Relaxed structures: amorphous Ge43Si15Sb7S35

A learned potential made each cell by melting and quenching, and DFT then relaxed it at 0 K.

A cell of the glass, with its volume free (Ge42S34Sb6Si15), relaxed in r2SCAN+rVV10:
97
Lattice="13.6 0 0 0 13.6 0 0 0 13.6" pbc="T T T"
Ge 5.464 3.607 0.068
Ge 13.313 7.187 0.085
S 11.424 3.896 0.24
S 1.201 3.661 0.485
Ge 1.742 10.197 0.457
Ge 5.979 6.646 0.592
Ge 2.003 7.75 0.712
Ge 3.925 11.227 0.9
Ge 6.962 8.829 0.963
Sb 9.476 9.59 1.032
Ge 11.275 7.297 1.515
Si 4.649 13.382 1.7
S 8.292 12.589 1.827
Ge 11.284 4.923 2.249
Ge 5.8 4.781 2.254
S 0.451 13.588 2.281
Ge 5.245 9.689 2.433
Ge 0.825 11.374 2.421
S 9.286 3.989 2.83
S 3.638 1.129 3.041
Ge 3.404 5.11 2.993
S 12.245 10.638 2.994
Si 6.491 12.763 3.021
Ge 2.265 7.355 3.075
Ge 4.585 7.567 3.669
Ge 12.037 8.346 3.668
Si 1.952 0.075 3.803
S 10.99 0.255 3.775
Si 9.042 13.016 3.782
S 8.445 7.285 3.873
S 6.037 10.988 4.107
S 2.241 11.567 4.156
Ge 12.732 4.596 4.323
Si 8.918 5.282 4.434
Ge 0.3 6.888 4.414
S 7.36 0.474 4.523
Si 11.453 11.933 4.59
S 9.489 11.203 4.904
Ge 10.148 7.883 5.32
Si 3.51 4.704 5.412
S 1.382 1.308 5.469
S 10.806 5.583 5.542
S 7.473 4.354 5.618
S 4.602 2.936 6.004
Ge 4.731 6.748 6.004
S 12.899 11.824 6.088
S 4.319 13.126 6.155
Si 3.276 1.345 6.525
Si 1.301 6.867 6.628
S 1.75 4.754 6.662
S 3.085 8.013 7.023
Ge 6.923 6.023 7.077
Ge 8.865 7.566 7.47
S 9.995 13.513 7.508
Si 11.715 12.323 7.842
S 13.399 7.332 8.016
S 11.355 3.084 8.053
Sb 7.627 9.776 8.233
Si 4.11 12.924 8.278
S 2.873 11.233 8.62
S 3.103 1.193 8.658
S 11.444 10.406 8.657
S 6.154 12.773 8.825
Si 11.076 1.166 8.903
S 12.883 0.02 9.043
S 7.589 2.91 9.012
Si 6.504 4.769 9.132
Ge 4.069 4.932 9.419
Ge 9.964 6.547 9.418
Ge 10.968 4.357 9.895
Ge 0.885 6.791 10.025
Ge 9.579 10.197 9.988
Ge 6.476 8.388 10.23
Sb 3.793 7.684 10.253
Ge 7.719 6.298 10.469
S 0.79 2.809 10.579
Ge 3.014 10.275 10.685
S 10.132 1.087 10.801
Ge 9.022 3.068 10.782
Ge 13.249 4.749 10.826
Ge 10.752 8.221 10.986
Ge 6.295 12.673 11.075
Ge 13.151 8.309 11.49
S 6.23 1.171 11.714
Sb 0.591 10.797 11.722
Ge 3.98 4.483 11.904
Sb 8.648 11.695 11.98
Si 2.129 2.984 12.241
Ge 4.815 11.066 12.197
Ge 6.844 9.695 12.282
S 2.756 0.947 12.533
Ge 7.875 5.876 12.849
Ge 3.848 6.818 12.826
Ge 9.704 7.489 13.104
Si 13.231 4.831 13.21
Sb 8.146 3.298 13.3
Ge 4.809 1.287 13.442

A cell of the glass, with its volume free (Ge43S35Sb8Si15), relaxed in r2SCAN+rVV10:
101
Lattice="13.614 0 0 0 13.614 0 0 0 13.614" pbc="T T T"
Ge 2.874 4.543 0.377
Ge 3.038 6.937 0.412
S 5.084 3.844 0.474
Si 11.287 7.615 0.517
Ge 0.673 1.8 0.818
S 9.289 7.572 1.242
Ge 4.044 0.136 1.476
Sb 6.719 0.15 1.473
Ge 3.147 10.24 1.495
S 8.126 3.681 1.637
Ge 0.874 11.184 1.551
Si 9.268 9.655 1.834
Si 12.683 9.57 2.046
S 12.872 0.513 2.109
S 12.75 7.371 2.052
Ge 1.96 3.308 2.266
Si 6.111 4.095 2.322
Ge 5.84 7.874 2.27
S 11.236 3.72 2.839
Sb 3.255 7.971 2.797
S 10.895 10.299 3.061
Ge 3.749 11.914 3.093
Ge 3.66 1.844 3.18
Ge 7.264 9.705 3.2
S 9.708 0.881 3.342
Si 9.283 2.989 3.279
Si 11.686 1.708 3.423
S 6.196 5.936 3.397
Ge 6.187 11.945 3.369
Ge 1.407 12.524 3.714
S 0.792 4.359 3.844
S 5.573 2.777 3.904
S 0.307 9.47 4.304
S 9.634 6.529 4.583
Ge 2.28 0.894 4.961
Ge 13.093 11.655 4.996
S 8.554 3.208 5.29
Ge 0.695 2.703 5.38
S 7.508 9.1 5.369
S 12.281 1.662 5.47
S 6.767 12.506 5.493
S 13.091 6.339 5.722
S 4.136 10.229 5.917
Si 8.801 5.188 6.003
Si 11.073 6.795 6.144
Si 13.344 8.425 6.083
Si 6.255 10.595 6.246
S 3.823 6.896 6.315
S 11.296 8.863 6.644
S 6.901 5.861 6.736
S 3.668 3.463 7.015
Ge 0.838 11.623 7.065
Si 3.596 8.74 7.37
Ge 2.334 13.56 7.364
S 10.292 5.367 7.542
Ge 1.464 3.334 7.696
Si 3.518 5.406 7.821
Ge 1.26 9.298 7.751
S 4.477 13.308 7.976
S 12.652 12.462 8.206
S 6.597 10.633 8.339
S 1.505 5.511 8.471
Si 6.813 5.155 8.733
S 7.01 3.029 8.893
Sb 10.477 1.453 9.128
Ge 1.299 1.335 9.226
Sb 9.643 10.757 9.224
Ge 5.099 9.216 9.309
S 4.832 5.709 9.488
Ge 12.438 6.969 9.518
Ge 0.015 9.158 9.839
Ge 12.138 11.103 9.94
Ge 4.463 12.989 10.195
Si 8.097 6.2 10.402
Ge 12.808 1.168 10.525
Ge 9.205 13.068 10.477
Si 7.765 3.095 10.915
S 9.879 3.092 10.89
Ge 10.286 7.291 10.857
Ge 6.852 8.211 10.863
Ge 3.855 10.659 10.891
Sb 3.229 1.593 11.083
Ge 6.787 13.235 11.128
Ge 8.989 9.391 11.422
Ge 1.612 9.924 11.531
Ge 1.687 4.242 11.722
Ge 13.53 6.213 11.658
Ge 12.472 12.669 11.799
S 7.398 4.92 11.976
S 6.737 1.693 12.116
Sb 12.969 3.02 12.511
S 11.244 6.046 12.697
Ge 0.913 11.936 12.862
Ge 1.1 7.997 12.996
Sb 10.169 13.24 12.999
Sb 5.488 7.786 13.189
Ge 4.738 10.341 13.177
Ge 6.7 11.856 13.235
Ge 2.336 0.312 13.274
Ge 8.961 10.883 13.387
S 11.85 9.54 13.471

A cell of the glass, with its volume free (Ge43S35Sb6Si15), relaxed in r2SCAN+rVV10:
99
Lattice="13.463 0 0 0 13.463 0 0 0 13.463" pbc="T T T"
Sb 8.296 8.199 0.079
Sb 8.323 11.017 0.426
Ge 4.503 0.919 0.477
S 9.778 2.392 0.616
S 6.615 3.812 0.563
Si 0.028 6.429 0.596
Sb 3.817 10.224 0.674
S 0.063 10.784 0.902
Si 11.123 0.865 1.239
S 11.948 5.112 1.152
S 3.928 6.697 1.32
S 13.171 1.513 1.375
S 10.998 8.485 1.408
Ge 3.181 12.653 1.644
Ge 5.772 2.34 2.08
Si 12.879 9.219 2.127
S 8.939 5.601 2.22
S 0.844 7.618 2.189
Si 10.832 6.496 2.293
Ge 0.757 12.359 2.545
Ge 7.577 7.384 2.575
S 7.632 1.329 2.788
S 1.66 3.351 3.043
Ge 5.347 6.355 3.036
Ge 5.086 10.167 3.025
Ge 7.507 10.854 2.958
S 10.544 13.274 3.053
Si 13.276 2.334 3.364
S 11.365 3.181 3.842
Ge 5.27 3.99 3.942
Ge 6.869 13.034 3.984
S 12.45 10.035 4.086
Sb 4.236 12.46 4.147
S 11.626 6.49 4.238
Ge 8.488 9.03 4.307
Ge 4.484 8.206 4.388
Ge 1.357 10.625 4.638
Si 11.165 1.194 4.658
S 13.278 0.881 4.923
Ge 2.982 3.516 4.865
Ge 10.857 8.458 4.95
S 8.685 4.348 5.393
Sb 2.128 8.253 5.585
Si 6.631 3.993 5.963
S 2.557 1.597 6.223
Ge 7.617 0.076 6.25
S 1.92 4.882 6.327
Ge 5.587 8.059 6.541
Ge 7.626 9.407 6.634
S 10.938 11.139 6.628
S 1.02 11.724 6.662
Ge 9.924 0.956 6.808
Ge 6.309 1.884 7.19
Si 9.537 4.895 7.338
S 11.503 5.721 7.417
Ge 5.931 5.776 7.352
Ge 11.067 7.974 7.396
Si 1.701 3.149 7.516
Si 12.825 10.871 7.623
Ge 7.104 11.612 7.646
S 13.155 2.713 7.993
Ge 4.146 1.217 8.132
Sb 3.516 8.775 8.084
S 13.057 8.829 8.17
Si 10.558 12.573 8.206
Ge 9.567 2.827 8.436
Ge 8.035 6.278 8.501
Ge 8.946 8.51 8.491
Ge 5.082 10.836 8.832
S 3.177 3.12 9.103
Ge 4.314 5.324 9.197
S 12.442 12.224 9.291
Ge 7.364 2.203 9.37
Ge 1.254 0.421 9.561
Ge 8.68 11.919 9.572
S 0.744 5.316 9.831
Ge 4.316 12.855 10.048
Ge 13.01 3.388 10.186
Ge 6.019 3.944 10.463
Ge 10.579 3.156 10.646
Ge 6.405 9.619 10.688
Ge 8.939 9.694 10.68
Ge 7.732 5.622 10.782
Ge 7.97 0.423 10.956
S 2.339 12.429 11.004
S 0.496 1.722 11.299
S 3.043 7.348 11.572
S 9.737 5.006 11.676
Si 1.224 6.246 11.677
Ge 6.399 7.429 11.88
Ge 5.811 13.32 12.046
Si 9.901 1.354 12.198
S 13.102 7.544 12.283
Si 5.012 3.916 12.603
Ge 5.939 10.969 12.731
Si 4.486 6.241 12.763
S 11.154 13.186 12.886
S 3.367 2.62 13.01
S 1.358 4.936 13.33

A cell of the glass, with its volume free (Ge43S35Sb8Si15), relaxed in r2SCAN+rVV10:
101
Lattice="13.5216 0 0 0 13.5216 0 0 0 13.5216" pbc="T T T"
S 5.262 6.378 0.17
Si 5.549 0.856 0.255
S 1.667 10.124 0.322
Ge 0.16 1.062 0.633
Ge 9.465 5.416 0.587
Si 0.292 8.523 0.552
S 7.653 0.62 0.679
S 8.345 8.986 0.749
S 4.292 12.755 0.869
Ge 12.678 12.34 0.992
Si 4.972 2.971 1.165
Ge 12.539 3.251 1.204
Ge 10.115 7.662 1.193
Ge 7.064 5.764 1.458
Ge 0.961 4.7 1.589
Ge 9.402 10.803 1.797
S 11.116 0.078 2.172
S 6.726 3.637 2.162
Ge 10.2 3.57 2.182
Si 3.007 3.603 2.393
Si 7.458 0.049 2.718
S 7.432 11.471 2.798
Ge 0.42 8.132 2.876
Sb 6.83 7.97 3.131
Sb 3.037 8.726 3.208
Ge 0.284 11.794 3.157
S 2.121 1.793 3.26
Ge 0.019 5.832 3.589
S 5.68 0.805 3.704
S 3.915 4.942 3.803
Sb 2.85 11.612 3.796
Ge 11.064 5.254 3.898
Ge 12.479 0.185 3.973
S 8.889 0.983 3.999
Ge 10.498 10.089 4.028
Ge 13.465 2.469 4.179
Sb 9.541 7.568 4.168
Ge 12.943 9.822 4.256
Si 7.154 1.7 5.006
S 7.424 3.804 5.185
Ge 2.956 1.499 5.56
Ge 2.466 7.871 5.63
Ge 1.272 5.701 5.719
Ge 3.144 4.043 5.753
Ge 6.198 8.184 5.8
S 5.608 10.412 5.823
Sb 9.433 11.522 6.089
Ge 11.415 13.379 6.157
Ge 10.683 4.566 6.293
Ge 1.818 11.745 6.259
Ge 0.691 9.501 6.432
S 0.76 1.95 6.497
S 4.378 7.23 6.689
Ge 8.502 7.702 6.803
S 6.831 0.723 6.858
Ge 10.491 2.099 7.014
Si 0.175 13.413 7.024
Ge 7.286 4.195 7.444
Sb 12.84 5.731 7.479
Ge 4.801 4.338 7.587
Ge 12.334 8.426 7.667
Ge 10.023 9.472 7.672
S 3.494 12.421 7.66
Si 4.949 10.903 7.791
Si 8.177 2.031 7.912
Ge 9.199 5.673 8.028
S 4.3 2.429 8.856
S 11.563 2.47 9.019
Ge 12.636 11.407 8.984
S 6.55 11.666 9.024
S 4.283 9.343 9.103
S 0.449 13.27 9.11
S 4.258 5.716 9.289
S 10.566 12.686 9.784
Ge 0.771 5.86 9.909
S 8.238 1.549 9.981
Ge 12.929 8.054 10.014
Ge 9.331 9.609 10.147
Si 10.34 1.266 10.224
S 7.384 8.396 10.21
Si 5.981 9.986 10.219
Si 4.457 3.897 10.34
S 13.499 10.181 10.832
S 2.7 12.096 11.238
Ge 10.804 7.992 11.266
S 6.34 3.931 11.391
Sb 9.832 5.529 11.387
Ge 9.018 11.82 11.371
Ge 12.497 5.05 11.488
Ge 2.314 9.808 11.578
S 5.412 0.572 11.667
S 0.691 1.549 12.016
S 3.109 3.873 11.97
S 10.631 1.73 12.284
Si 12.519 2.796 12.339
S 5.659 10.479 12.282
Si 4.464 12.283 12.288
Si 4.954 4.416 12.934
Sb 0.959 6.279 12.957
Ge 11.626 9.006 13.348
Ge 10.754 11.291 13.252

A cell of the glass, with its volume free (Ge43S35Sb6Si15), relaxed in r2SCAN+rVV10:
99
Lattice="13.3196 0 0 0 13.3196 0 0 0 13.3196" pbc="T T T"
Ge 13.303 1.058 0.038
S 5.828 1.898 0.133
Ge 11.396 11.056 0.363
Ge 8.146 2.072 0.456
Si 2.783 6.201 0.522
Si 5.683 13.171 0.536
S 3.636 12.362 0.56
S 8.093 6.622 0.88
S 6.194 9.311 1.01
Ge 9.265 11.035 1.462
S 2.683 2.116 1.573
Si 9.369 5.093 1.707
S 3.962 7.465 1.688
S 1.361 5.321 1.913
Ge 8.424 13.286 1.916
S 10.901 2.02 1.977
Si 7.415 8.09 2.316
S 7.988 3.515 2.432
Sb 1.447 9.711 2.404
Ge 12.779 11.521 2.37
Ge 12.691 0.744 2.525
S 6.281 12.651 2.482
Si 2.541 3.804 2.847
S 12.048 7.693 2.833
Ge 3.75 11.215 2.769
S 4.482 4.322 3.442
Ge 11.266 5.499 3.408
Ge 8.998 9.571 3.428
Ge 3.94 6.498 3.776
Ge 9.734 2.713 3.914
S 2.76 13.073 3.999
S 9.22 0.394 4.052
Ge 6.153 7.424 4.24
Si 11.158 9.026 4.241
S 11.812 11.056 4.365
Ge 1.325 3.163 4.844
Ge 1.649 7.197 4.764
Si 12.905 1.515 5.005
Sb 5.487 9.881 5.125
S 5.991 0.582 5.507
Ge 10.007 6.16 5.51
Ge 8.029 10.472 5.562
S 1.549 10.257 5.788
Si 2.045 12.335 5.785
Ge 7.567 6.247 5.893
Ge 8.024 12.944 5.872
S 0.913 5.087 6.095
S 7.058 4.059 6.268
S 0.265 0.026 6.395
S 2.804 2.445 6.405
Ge 10.929 8.229 6.509
Ge 11.205 2.309 6.699
Ge 3.177 7.447 6.804
Ge 10.444 4.56 7.297
S 4.248 5.526 7.281
Si 2.534 4.301 7.365
Si 5.345 0.354 7.49
Ge 5.151 8.816 7.51
Ge 9.469 0.738 7.561
S 3.335 12.629 7.6
Ge 8.983 9.387 7.656
Ge 7.3 7.602 7.954
Ge 1.501 10.041 8.056
S 10.785 12.267 8.062
Ge 8.223 4.018 8.24
Si 12.325 7.739 8.463
S 1.255 7.832 8.506
S 5.087 2.1 8.571
S 6.493 12.318 8.61
Ge 3.801 10.497 8.65
Ge 12.219 2.105 9.01
Ge 11.739 5.49 9.183
S 2.221 4.469 9.444
Ge 8.372 1.88 9.516
Ge 12.293 13.062 9.584
Ge 0.095 10.968 9.759
Sb 7.271 5.841 9.947
Ge 9.348 10.677 9.897
Ge 0.139 3.857 10.042
Ge 11.573 9.379 10.117
Ge 6.154 0.786 10.294
S 3.924 10.69 10.84
Ge 10.386 2.408 10.879
Sb 9.901 6.186 11.032
S 2.931 1.541 11.488
S 8.228 9.137 11.517
Ge 1.775 11.069 11.526
Sb 11.207 13.269 12.075
S 1.957 7.301 12.253
Si 0.254 3.362 12.429
S 6.878 12.175 12.368
Si 2.023 13.248 12.594
Sb 11.772 8.618 12.673
Ge 10.212 4.175 12.753
S 3.941 4.69 12.831
Si 2.515 3.115 12.971
Ge 1.046 9.231 13.117
Si 7.685 10.311 13.167
S 12.343 4.856 13.294

A cell of the glass, with its volume free (Ge43S35Sb8Si15), relaxed in r2SCAN+rVV10:
101
Lattice="13.4529 0 0 0 13.4529 0 0 0 13.4529" pbc="T T T"
Ge 2.288 1.506 0.067
S 5.304 6.333 0.055
Ge 13.338 1.844 0.191
S 2.011 5.193 0.241
Ge 12.416 13.011 0.225
Ge 2.692 12.525 0.256
Si 10.707 7.379 0.612
Ge 9.32 1.325 0.717
Si 6.91 1.223 0.87
Ge 0.633 11.325 0.854
Ge 10.114 12.387 0.878
S 6.162 9.69 1.014
S 8.75 6.741 1.193
Ge 12.561 3.748 1.593
S 6.518 3.196 1.692
S 0.234 7.916 1.924
S 6.426 12.899 1.98
Ge 3.221 1.715 2.328
Ge 10.284 3.061 2.253
Ge 4.144 12.932 2.251
Ge 2.909 5.835 2.381
Ge 4.427 3.756 2.621
Ge 11.514 8.289 2.639
S 3.185 9.593 2.722
Si 1.05 9.727 2.665
Ge 9.393 5.294 2.878
Sb 11.082 11.056 2.996
Ge 0.916 4.447 3.3
Sb 12.901 0.314 3.526
Ge 1.459 2.095 3.958
S 7.486 5.114 4.022
Si 3.544 11.308 3.978
S 8.928 0.557 4.238
Ge 10.865 1.846 4.262
Ge 11.043 6.502 4.333
S 0.271 9.735 4.658
Sb 8.922 11.558 4.814
S 4.443 4.254 4.881
S 6.778 8.366 4.947
S 5.575 0.958 5.021
Ge 12.983 5.164 5.214
S 5.14 10.982 5.341
S 3.144 7.94 5.507
Ge 1.56 11.413 5.506
Si 7.704 6.524 5.582
Si 4.365 2.414 5.912
S 2.355 1.634 6.043
Si 5.005 8.902 5.975
Ge 13.074 12.804 5.977
S 9.715 7.082 6.077
Ge 7.514 0.798 6.359
Sb 11.498 3.302 6.367
S 8.178 3.057 6.653
Ge 10.815 11.926 6.724
S 6.614 6.052 7.357
Si 2.721 8.732 7.434
Ge 12.675 1.208 7.525
S 10.455 0.549 7.599
Ge 0.197 5.855 7.614
S 2.134 10.797 7.596
Si 6.749 3.977 7.818
S 4.91 2.885 7.981
S 4.771 8.777 8.108
S 7.817 10.179 8.308
S 1.514 4.115 8.367
S 1.067 7.797 8.388
S 11.14 9.1 8.598
Si 9.832 10.783 8.617
Sb 6.437 12.228 8.787
S 10.225 4.472 8.954
Ge 11.932 5.882 9.468
Sb 2.752 0.411 9.691
Ge 0.141 0.924 9.838
Sb 8.293 0.9 10.025
S 7.056 4.143 10.03
Si 10.733 7.837 10.26
Si 1.899 4.378 10.477
Si 8.956 5.103 10.49
S 8.687 7.199 10.51
Ge 9.864 12.222 10.521
S 3.269 6.062 10.55
Ge 2.198 9.494 10.832
Sb 12.489 12.3 11.058
S 6.065 8.889 11.234
Ge 13.109 4.767 11.251
Ge 5.579 12.232 11.307
Ge 3.16 2.441 11.363
Ge 12.457 2.416 11.446
Ge 3.162 11.776 11.436
Ge 9.982 2.125 11.86
Ge 6.373 1.004 11.966
Ge 5.443 3.32 12.009
Ge 0.035 10.016 12.215
Ge 11.119 9.009 12.336
S 9.627 4.387 12.45
Ge 6.945 10.597 12.503
Ge 9.42 10.869 12.489
Si 3.339 6.381 12.639
S 3.04 8.535 12.985
Si 5.255 8.405 13.092
Ge 11.918 5.414 13.304
